Relaxed surfaces of CeRhSi2 (Cmcm)

Miller indices refer to the conventional cell with roughly a = 4.2 Å, b = 16.9 Å, c = 4.2 Å. A slab's termination, or an adsorbate's site, needn't be the most stable one. Unless it was free, the lattice is the bulk crystal's, which may come from another functional.

A (001) slab (24 Ce, 24 Rh and 48 Si atoms), relaxed in RPBE:
96
Lattice="8.715 0 0 -4.1128 16.4217 0 0 0 26.0597" pbc="T T F"
Rh 5.3 1.331 7.698
Rh 4.272 5.437 7.698
Rh 3.243 9.542 7.698
Rh 2.215 13.648 7.698
Si 3.659 3.102 7.751
Si 2.631 7.207 7.751
Si 1.603 11.313 7.751
Si 0.575 15.418 7.751
Ce 1.704 0.43 7.916
Si 7.647 1.918 7.932
Ce 0.675 4.536 7.916
Si 6.619 6.024 7.933
Ce -0.353 8.641 7.916
Si 5.59 10.129 7.932
Ce -1.381 12.746 7.916
Si 4.562 14.235 7.933
Si 4.148 1.043 9.771
Rh 2.431 2.794 9.833
Si 3.12 5.148 9.771
Rh 1.403 6.9 9.833
Si 2.092 9.254 9.771
Rh 0.374 11.005 9.833
Si 1.064 13.359 9.771
Rh -0.654 15.11 9.833
Ce 5.965 3.679 9.885
Ce 4.937 7.785 9.886
Ce 3.909 11.89 9.885
Ce 2.88 15.995 9.886
Si 0.103 2.212 9.97
Si -0.925 6.317 9.97
Si -1.953 10.422 9.97
Si -2.981 14.528 9.97
Rh 5.247 1.318 11.917
Rh 4.219 5.424 11.916
Rh 3.191 9.529 11.917
Rh 2.163 13.635 11.916
Ce 1.772 0.448 11.995
Si 7.564 1.899 12.011
Si 3.572 3.08 11.988
Ce 0.744 4.553 11.995
Si 6.536 6.004 12.011
Si 2.544 7.185 11.989
Ce -0.284 8.659 11.995
Si 5.508 10.109 12.011
Si 1.516 11.291 11.988
Ce -1.312 12.764 11.995
Si 4.479 14.215 12.011
Si 0.488 15.396 11.989
Si 0.122 2.217 14.048
Si -0.906 6.322 14.048
Si -1.934 10.428 14.048
Si -2.963 14.533 14.048
Si 4.114 1.035 14.071
Rh 2.438 2.797 14.143
Ce 5.914 3.667 14.065
Si 3.086 5.141 14.071
Rh 1.41 6.903 14.143
Ce 4.885 7.773 14.065
Si 2.057 9.246 14.071
Rh 0.382 11.008 14.143
Ce 3.857 11.878 14.065
Si 1.029 13.351 14.071
Rh -0.646 15.113 14.143
Ce 2.829 15.984 14.065
Si 7.583 1.904 16.089
Si 6.555 6.009 16.09
Si 5.526 10.115 16.089
Si 4.498 14.22 16.09
Ce 1.721 0.436 16.174
Rh 5.255 1.321 16.226
Ce 0.693 4.542 16.174
Rh 4.227 5.427 16.226
Ce -0.335 8.647 16.174
Rh 3.199 9.532 16.226
Ce -1.364 12.753 16.174
Rh 2.171 13.637 16.226
Si 3.538 3.073 16.288
Si 2.51 7.178 16.288
Si 1.481 11.284 16.288
Si 0.453 15.389 16.288
Si 0.039 2.197 18.127
Ce 5.982 3.685 18.144
Si -0.989 6.302 18.127
Ce 4.954 7.791 18.144
Si -2.017 10.408 18.127
Ce 3.926 11.896 18.144
Si -3.045 14.513 18.127
Ce 2.898 16.002 18.144
Si 4.027 1.014 18.309
Si 2.999 5.119 18.309
Si 1.97 9.225 18.309
Si 0.942 13.33 18.309
Rh 2.386 2.784 18.362
Rh 1.358 6.89 18.362
Rh 0.33 10.995 18.362
Rh -0.698 15.1 18.362

A (001) slab with CO added as an adsorbate (1 C, 24 Ce, 1 O, 24 Rh and 48 Si atoms, net moment 0.1 μB), relaxed in RPBE with the first 48 atoms held:
98
Lattice="8.715 0 0 -4.1128 16.4217 0 0 0 26.0597" pbc="T T F"
Rh 5.3 1.331 6.448
Rh 4.272 5.437 6.448
Rh 3.243 9.542 6.448
Rh 2.215 13.648 6.448
Si 3.659 3.102 6.501
Si 2.631 7.207 6.501
Si 1.603 11.313 6.501
Si 0.575 15.418 6.501
Ce 1.704 0.43 6.666
Si 7.647 1.918 6.682
Ce 0.675 4.536 6.666
Si 6.619 6.024 6.683
Ce -0.353 8.641 6.666
Si 5.59 10.129 6.682
Ce -1.381 12.746 6.666
Si 4.562 14.235 6.683
Si 4.148 1.043 8.521
Si 3.12 5.148 8.521
Si 2.092 9.254 8.521
Si 1.064 13.359 8.521
Rh 2.431 2.794 8.583
Ce 5.965 3.679 8.635
Rh 1.403 6.9 8.583
Ce 4.937 7.785 8.636
Rh 0.374 11.005 8.583
Ce 3.909 11.89 8.635
Rh -0.654 15.11 8.583
Ce 2.88 15.995 8.636
Si 0.103 2.212 8.72
Si -0.925 6.317 8.72
Si -1.953 10.422 8.72
Si -2.981 14.528 8.72
Ce 1.772 0.448 10.745
Rh 5.247 1.318 10.667
Si 3.572 3.08 10.738
Ce 0.744 4.553 10.745
Rh 4.219 5.424 10.666
Si 2.544 7.185 10.739
Ce -0.284 8.659 10.745
Rh 3.191 9.529 10.667
Si 1.516 11.291 10.738
Ce -1.312 12.764 10.745
Rh 2.163 13.635 10.666
Si 0.488 15.396 10.739
Si 7.564 1.899 10.761
Si 6.536 6.004 10.761
Si 5.508 10.109 10.761
Si 4.479 14.215 10.761
Si 4.116 1.034 12.824
Si 0.127 2.217 12.795
Ce 5.915 3.668 12.817
Si 3.091 5.144 12.826
Si -0.904 6.328 12.797
Ce 4.893 7.777 12.819
Si 2.064 9.245 12.83
Si -1.932 10.427 12.791
Ce 3.856 11.873 12.825
Si 1.032 13.354 12.827
Si -2.963 14.531 12.798
Ce 2.832 15.983 12.816
Rh 2.443 2.799 12.894
Rh 1.412 6.906 12.889
Rh 0.392 11.009 12.886
Rh -0.647 15.11 12.887
Si 7.589 1.906 14.835
Si 6.568 6.007 14.839
Si 5.552 10.114 14.84
Si 4.502 14.233 14.842
Ce 1.723 0.441 14.921
Ce 0.699 4.538 14.917
Ce -0.327 8.662 14.921
Ce -1.352 12.743 14.919
Rh 5.265 1.326 14.977
Si 3.546 3.075 15.043
Rh 4.242 5.429 14.982
Si 2.523 7.172 15.022
Rh 3.217 9.536 14.98
Si 1.479 11.279 15.046
Rh 2.177 13.636 14.978
Si 0.457 15.398 15.022
Si 0.036 2.205 16.876
Ce 5.999 3.687 16.895
Si -0.973 6.316 16.871
Ce 4.965 7.79 16.894
Si -1.993 10.423 16.889
Ce 3.929 11.891 16.896
Si -3.03 14.492 16.875
Ce 2.9 16.012 16.89
Si 1.981 9.167 17.023
Si 0.917 13.388 17.023
Si 4.043 1.05 17.067
Rh 2.382 2.782 17.117
Si 3.027 5.095 17.064
Rh 1.376 6.848 17.101
Rh -0.709 15.149 17.101
Rh 0.376 11.006 17.3
C 0.325 11.002 19.198
O 0.332 11.01 20.362

A (001) slab with CO added as an adsorbate (1 C, 24 Ce, 1 O, 24 Rh and 48 Si atoms, net moment 0.1 μB), relaxed in RPBE with the first 48 atoms held:
98
Lattice="8.715 0 0 -4.1128 16.4217 0 0 0 26.0597" pbc="T T F"
Rh 5.3 1.331 6.448
Rh 4.272 5.437 6.448
Rh 3.243 9.542 6.448
Rh 2.215 13.648 6.448
Si 3.659 3.102 6.501
Si 2.631 7.207 6.501
Si 1.603 11.313 6.501
Si 0.575 15.418 6.501
Ce 1.704 0.43 6.666
Si 7.647 1.918 6.682
Ce 0.675 4.536 6.666
Si 6.619 6.024 6.683
Ce -0.353 8.641 6.666
Si 5.59 10.129 6.682
Ce -1.381 12.746 6.666
Si 4.562 14.235 6.683
Si 4.148 1.043 8.521
Si 3.12 5.148 8.521
Si 2.092 9.254 8.521
Si 1.064 13.359 8.521
Rh 2.431 2.794 8.583
Ce 5.965 3.679 8.635
Rh 1.403 6.9 8.583
Ce 4.937 7.785 8.636
Rh 0.374 11.005 8.583
Ce 3.909 11.89 8.635
Rh -0.654 15.11 8.583
Ce 2.88 15.995 8.636
Si 0.103 2.212 8.72
Si -0.925 6.317 8.72
Si -1.953 10.422 8.72
Si -2.981 14.528 8.72
Ce 1.772 0.448 10.745
Rh 5.247 1.318 10.667
Si 3.572 3.08 10.738
Ce 0.744 4.553 10.745
Rh 4.219 5.424 10.666
Si 2.544 7.185 10.739
Ce -0.284 8.659 10.745
Rh 3.191 9.529 10.667
Si 1.516 11.291 10.738
Ce -1.312 12.764 10.745
Rh 2.163 13.635 10.666
Si 0.488 15.396 10.739
Si 7.564 1.899 10.761
Si 6.536 6.004 10.761
Si 5.508 10.109 10.761
Si 4.479 14.215 10.761
Si 4.117 1.042 12.822
Si 0.127 2.219 12.794
Ce 5.923 3.676 12.822
Si 3.099 5.149 12.835
Si -0.912 6.322 12.797
Ce 4.894 7.769 12.824
Si 2.066 9.242 12.827
Si -1.941 10.432 12.8
Ce 3.858 11.876 12.813
Si 1.03 13.343 12.821
Si -2.956 14.537 12.795
Ce 2.829 15.984 12.815
Rh 2.44 2.807 12.888
Rh 1.414 6.901 12.887
Rh 0.38 10.997 12.887
Rh -0.638 15.115 12.894
Si 7.598 1.896 14.834
Si 5.517 10.124 14.843
Si 4.502 14.227 14.829
Ce 1.733 0.435 14.914
Ce 0.693 4.559 14.92
Si 6.589 6.013 14.872
Ce -0.334 8.638 14.92
Ce -1.363 12.762 14.921
Rh 5.274 1.321 14.974
Si 3.556 3.062 15.013
Rh 4.249 5.429 14.995
Si 2.538 7.183 15.02
Rh 3.192 9.538 14.985
Si 1.476 11.308 15.018
Rh 2.18 13.65 14.971
Si 0.458 15.393 15.053
Si 0.045 2.217 16.871
Ce 6.006 3.667 16.896
Si -0.908 6.333 16.896
Si -2.024 10.379 16.877
Ce 3.922 11.924 16.89
Si -3.061 14.517 16.876
Ce 2.924 16.007 16.901
Si 2.988 4.935 16.973
Ce 4.952 7.777 16.963
Si 1.862 9.386 16.968
Si 4.102 0.946 17.074
Rh 2.408 2.644 17.09
Rh 0.264 11.124 17.095
Si 0.978 13.417 17.077
Rh -0.72 15.092 17.13
Rh 1.531 6.938 17.268
C 2.623 7.215 18.777
O 3.567 7.453 19.467
